Relaxed crystal structures

CsMnPO4 (R-3), relaxed in r2SCAN+U:
{"group": "R-3", "cell": {"a": 5.082, "c": 30.877}, "sites": [["Cs", "6c", 0, 0, 0.2107], ["Mn", "6c", 0, 0, 0.3366], ["P", "6c", 0, 0, 0.0569], ["O", "6c", 0, 0, 0.1063], ["O", "18f", 0.0091, 0.2939, 0.9599]]}

KMnPO4 (R-3), relaxed in r2SCAN+U:
{"group": "R-3", "cell": {"a": 5.013, "c": 28.21}, "sites": [["K", "6c", 0, 0, 0.2111], ["Mn", "6c", 0, 0, 0.3377], ["P", "6c", 0, 0, 0.0633], ["O", "6c", 0, 0, 0.1172], ["O", "18f", 0.0124, 0.2984, 0.9554]]}

NaMnPO4 (R-3), relaxed in r2SCAN+U:
{"group": "R-3", "cell": {"a": 4.97, "c": 25.923}, "sites": [["Na", "6c", 0, 0, 0.213], ["Mn", "6c", 0, 0, 0.3402], ["P", "6c", 0, 0, 0.0697], ["O", "6c", 0, 0, 0.1278], ["O", "18f", 0.0205, 0.3046, 0.9509]]}

KMnNO4 (R-3), relaxed in r2SCAN+U:
{"group": "R-3", "cell": {"a": 4.798, "c": 27.356}, "sites": [["K", "6c", 0, 0, 0.2102], ["Mn", "6c", 0, 0, 0.3434], ["N", "6c", 0, 0, 0.064], ["O", "6c", 0, 0, 0.1125], ["O", "18f", 0.027, 0.2895, 0.953]]}

KMnSbO4 (P4/nmm), relaxed in r2SCAN+U:
{"group": "P4/nmm", "origin": 2, "cell": {"a": 4.076, "c": 11.623}, "sites": [["K", "2c", 0.25, 0.25, 0.6091], ["Mn", "2a", 0.75, 0.25, 0], ["Sb", "2c", 0.25, 0.25, 0.2204], ["O", "2c", 0.25, 0.25, 0.0465], ["O", "2c", 0.25, 0.25, 0.3814], ["O", "4f", 0.75, 0.25, 0.1938]]}

NaMnSbO4 (P4/nmm), relaxed in r2SCAN+U:
{"group": "P4/nmm", "origin": 2, "cell": {"a": 4.035, "c": 11.104}, "sites": [["Na", "2c", 0.25, 0.25, 0.6006], ["Mn", "2a", 0.75, 0.25, 0], ["Sb", "2c", 0.25, 0.25, 0.2334], ["O", "2c", 0.25, 0.25, 0.0503], ["O", "2c", 0.25, 0.25, 0.4009], ["O", "4f", 0.75, 0.25, 0.2051]]}

LiMnSbO4 (P4/nmm), relaxed in r2SCAN+U:
{"group": "P4/nmm", "origin": 2, "cell": {"a": 4.011, "c": 10.141}, "sites": [["Li", "2b", 0.75, 0.25, 0.5], ["Mn", "2a", 0.75, 0.25, 0], ["Sb", "2c", 0.25, 0.25, 0.2563], ["O", "2c", 0.25, 0.25, 0.0559], ["O", "2c", 0.25, 0.25, 0.443], ["O", "4f", 0.75, 0.25, 0.2259]]}

CsMnSbO4 (P4/nmm), relaxed in r2SCAN+U:
{"group": "P4/nmm", "origin": 2, "cell": {"a": 4.134, "c": 12.563}, "sites": [["Cs", "2c", 0.25, 0.25, 0.6104], ["Mn", "2a", 0.75, 0.25, 0], ["Sb", "2c", 0.25, 0.25, 0.2007], ["O", "2c", 0.25, 0.25, 0.0408], ["O", "2c", 0.25, 0.25, 0.3497], ["O", "4f", 0.75, 0.25, 0.177]]}

LiMnSbO4 (Imma), relaxed in r2SCAN+U:
{"group": "Imma", "cell": {"a": 6.051, "b": 6.221, "c": 8.674}, "sites": [["Li", "4d", 0.25, 0.25, 0.75], ["Mn", "4e", 0, 0.25, 0.354], ["Sb", "4a", 0, 0, 0], ["O", "8h", 0, 0.9839, 0.2208], ["O", "8i", 0.2223, 0.25, 0.0007]]}

NaBiMnO4 (P4/nmm), relaxed in r2SCAN+U:
{"group": "P4/nmm", "origin": 2, "cell": {"a": 3.691, "c": 12.578}, "sites": [["Na", "2c", 0.25, 0.25, 0.5865], ["Bi", "2c", 0.25, 0.25, 0.8873], ["Mn", "2c", 0.25, 0.25, 0.2685], ["O", "2c", 0.25, 0.25, 0.0812], ["O", "2c", 0.25, 0.25, 0.4053], ["O", "4f", 0.75, 0.25, 0.2407]]}

NaMnSbO4 (P4/nmm), relaxed in r2SCAN+U:
{"group": "P4/nmm", "origin": 2, "cell": {"a": 4.081, "c": 10.747}, "sites": [["Na", "2b", 0.75, 0.25, 0.5], ["Mn", "2a", 0.75, 0.25, 0], ["Sb", "2c", 0.25, 0.25, 0.237], ["O", "2c", 0.25, 0.25, 0.0495], ["O", "2c", 0.25, 0.25, 0.4124], ["O", "4f", 0.75, 0.25, 0.2093]]}
